Relaxed structures from a DFT study of CH3C(C)CH adsorbed on Rh(111)

They can include metastable forms and reference structures, such as a clean host or a free molecule. Learned potentials proposed many of the starting structures, and made any amorphous part.

A slab (C4H4Rh64), relaxed in rev-vdW-DF2 with the first 32 atoms held:
72
Lattice="10.7803 0 0 -5.3901 9.336 0 0 0 25" pbc="T T F"
Rh 0 1.556 6
Rh 2.695 1.556 6
Rh 5.39 1.556 6
Rh 8.085 1.556 6
Rh -1.347 3.89 6
Rh 1.347 3.89 6
Rh 4.043 3.89 6
Rh 6.738 3.89 6
Rh -2.695 6.224 6
Rh 0 6.224 6
Rh 2.695 6.224 6
Rh 5.39 6.224 6
Rh -4.043 8.558 6
Rh -1.348 8.558 6
Rh 1.348 8.558 6
Rh 4.043 8.558 6
Rh 1.347 0.778 8.2
Rh 4.043 0.778 8.2
Rh 6.738 0.778 8.2
Rh 9.433 0.778 8.2
Rh 0 3.112 8.2
Rh 2.695 3.112 8.2
Rh 5.39 3.112 8.2
Rh 8.085 3.112 8.2
Rh -1.347 5.446 8.2
Rh 1.347 5.446 8.2
Rh 4.043 5.446 8.2
Rh 6.738 5.446 8.2
Rh -2.695 7.78 8.2
Rh 0 7.78 8.2
Rh 2.695 7.78 8.2
Rh 5.39 7.78 8.2
Rh 4.031 6.998 10.349
Rh 2.688 0.001 10.367
Rh 5.374 0.003 10.364
Rh 8.073 0.002 10.361
Rh 1.348 2.335 10.363
Rh 4.048 2.348 10.379
Rh 6.733 2.345 10.385
Rh 9.427 2.339 10.362
Rh -2.697 4.678 10.367
Rh -0.005 4.669 10.37
Rh 2.698 4.673 10.369
Rh 5.385 4.671 10.356
Rh -1.357 6.997 10.374
Rh 1.34 7 10.358
Rh 6.741 6.986 10.375
Rh 5.386 9.332 10.366
Rh 5.384 1.517 12.53
Rh 8.095 1.518 12.532
Rh 0.002 1.553 12.527
Rh 2.694 1.565 12.536
Rh -1.299 3.869 12.54
Rh 1.352 3.891 12.538
Rh -0.01 6.226 12.528
Rh 2.638 6.255 12.524
Rh -1.375 8.542 12.534
Rh -4.053 8.578 12.541
Rh 1.328 8.559 12.526
Rh 4.022 8.57 12.538
Rh 6.806 3.813 12.619
Rh 3.996 3.881 12.649
Rh 5.357 6.328 12.56
Rh -2.71 6.234 12.671
C 5.353 4.782 13.732
C 7.681 5.041 14.244
C 6.411 4.539 14.68
H -2.244 4.798 14.897
H 5.428 2.973 15.776
C 6.216 3.724 15.925
H 7.147 3.22 16.219
H 5.904 4.386 16.749

A slab (C4H4Rh64), relaxed in rev-vdW-DF2 with the first 32 atoms held:
72
Lattice="10.7803 0 0 -5.3901 9.336 0 0 0 25" pbc="T T F"
Rh 0 1.556 6
Rh 2.695 1.556 6
Rh 5.39 1.556 6
Rh 8.085 1.556 6
Rh -1.347 3.89 6
Rh 1.347 3.89 6
Rh 4.043 3.89 6
Rh 6.738 3.89 6
Rh -2.695 6.224 6
Rh 0 6.224 6
Rh 2.695 6.224 6
Rh 5.39 6.224 6
Rh -4.043 8.558 6
Rh -1.348 8.558 6
Rh 1.348 8.558 6
Rh 4.043 8.558 6
Rh 1.347 0.778 8.2
Rh 4.043 0.778 8.2
Rh 6.738 0.778 8.2
Rh 9.433 0.778 8.2
Rh 0 3.112 8.2
Rh 2.695 3.112 8.2
Rh 5.39 3.112 8.2
Rh 8.085 3.112 8.2
Rh -1.347 5.446 8.2
Rh 1.347 5.446 8.2
Rh 4.043 5.446 8.2
Rh 6.738 5.446 8.2
Rh -2.695 7.78 8.2
Rh 0 7.78 8.2
Rh 2.695 7.78 8.2
Rh 5.39 7.78 8.2
Rh 1.336 2.328 10.347
Rh 2.684 0.002 10.358
Rh 5.386 0 10.363
Rh 8.078 0.006 10.369
Rh 10.765 0.008 10.365
Rh -1.349 2.348 10.375
Rh 4.035 2.341 10.363
Rh 6.738 2.345 10.363
Rh -2.685 4.67 10.375
Rh -0.002 4.664 10.365
Rh 2.688 4.675 10.366
Rh 5.387 4.677 10.368
Rh -1.351 7.004 10.375
Rh 1.342 7 10.386
Rh 4.027 7.005 10.372
Rh 6.736 7.003 10.369
Rh -0.005 1.581 12.527
Rh 2.683 1.569 12.529
Rh 5.389 1.563 12.524
Rh 8.093 1.589 12.533
Rh 4.089 3.874 12.534
Rh 6.724 3.896 12.533
Rh 5.36 6.237 12.536
Rh -2.762 6.264 12.537
Rh -4.07 8.583 12.527
Rh -1.379 8.61 12.529
Rh 1.339 8.615 12.535
Rh 4.018 8.562 12.531
Rh 1.401 3.85 12.581
Rh -0.085 6.316 12.628
Rh -1.348 3.908 12.668
Rh 2.715 6.231 12.684
C 1.339 5.358 13.799
C -1.014 5.124 14.236
C 0.253 5.629 14.698
H -1.879 5.369 14.877
H 1.23 7.18 15.821
C 0.405 6.464 15.936
H -0.521 7.01 16.162
H 0.639 5.81 16.792

A slab (C4H4Rh64), relaxed in rev-vdW-DF2 with the first 32 atoms held:
72
Lattice="10.7803 0 0 -5.3901 9.336 0 0 0 25" pbc="T T F"
Rh 0 1.556 6
Rh 2.695 1.556 6
Rh 5.39 1.556 6
Rh 8.085 1.556 6
Rh -1.347 3.89 6
Rh 1.347 3.89 6
Rh 4.043 3.89 6
Rh 6.738 3.89 6
Rh -2.695 6.224 6
Rh 0 6.224 6
Rh 2.695 6.224 6
Rh 5.39 6.224 6
Rh -4.043 8.558 6
Rh -1.348 8.558 6
Rh 1.348 8.558 6
Rh 4.043 8.558 6
Rh 1.347 0.778 8.2
Rh 4.043 0.778 8.2
Rh 6.738 0.778 8.2
Rh 9.433 0.778 8.2
Rh 0 3.112 8.2
Rh 2.695 3.112 8.2
Rh 5.39 3.112 8.2
Rh 8.085 3.112 8.2
Rh -1.347 5.446 8.2
Rh 1.347 5.446 8.2
Rh 4.043 5.446 8.2
Rh 6.738 5.446 8.2
Rh -2.695 7.78 8.2
Rh 0 7.78 8.2
Rh 2.695 7.78 8.2
Rh 5.39 7.78 8.2
Rh 2.691 0.005 10.367
Rh 8.088 0.004 10.359
Rh 10.773 0.004 10.37
Rh 1.339 2.341 10.366
Rh 4.043 2.335 10.36
Rh 6.737 2.327 10.369
Rh 9.429 2.325 10.375
Rh -0.004 4.673 10.365
Rh 2.693 4.677 10.367
Rh 5.384 4.671 10.371
Rh 8.082 4.667 10.362
Rh -1.348 7.005 10.364
Rh 1.354 7.004 10.372
Rh 4.025 7.006 10.372
Rh 6.728 7.007 10.362
Rh 0.009 9.329 10.38
Rh 0.018 1.567 12.53
Rh 2.683 1.566 12.528
Rh 5.34 1.584 12.526
Rh -1.351 3.893 12.534
Rh 1.347 3.911 12.53
Rh 4.035 3.897 12.527
Rh 6.736 3.894 12.533
Rh -2.696 6.227 12.526
Rh -0.03 6.215 12.532
Rh 5.426 6.199 12.54
Rh -4.035 8.561 12.54
Rh -1.372 8.564 12.535
Rh 8.068 1.63 12.636
Rh 1.28 8.543 12.587
Rh 2.68 6.213 12.651
Rh 4.113 8.506 12.668
C 8.06 0.094 13.773
C 3.263 7.315 14.23
C 2.304 8.357 14.63
H 3.857 6.798 15
C 1.481 8.378 15.877
H 0.787 9.23 15.873
H 0.906 7.446 15.975
H 2.141 8.465 16.757
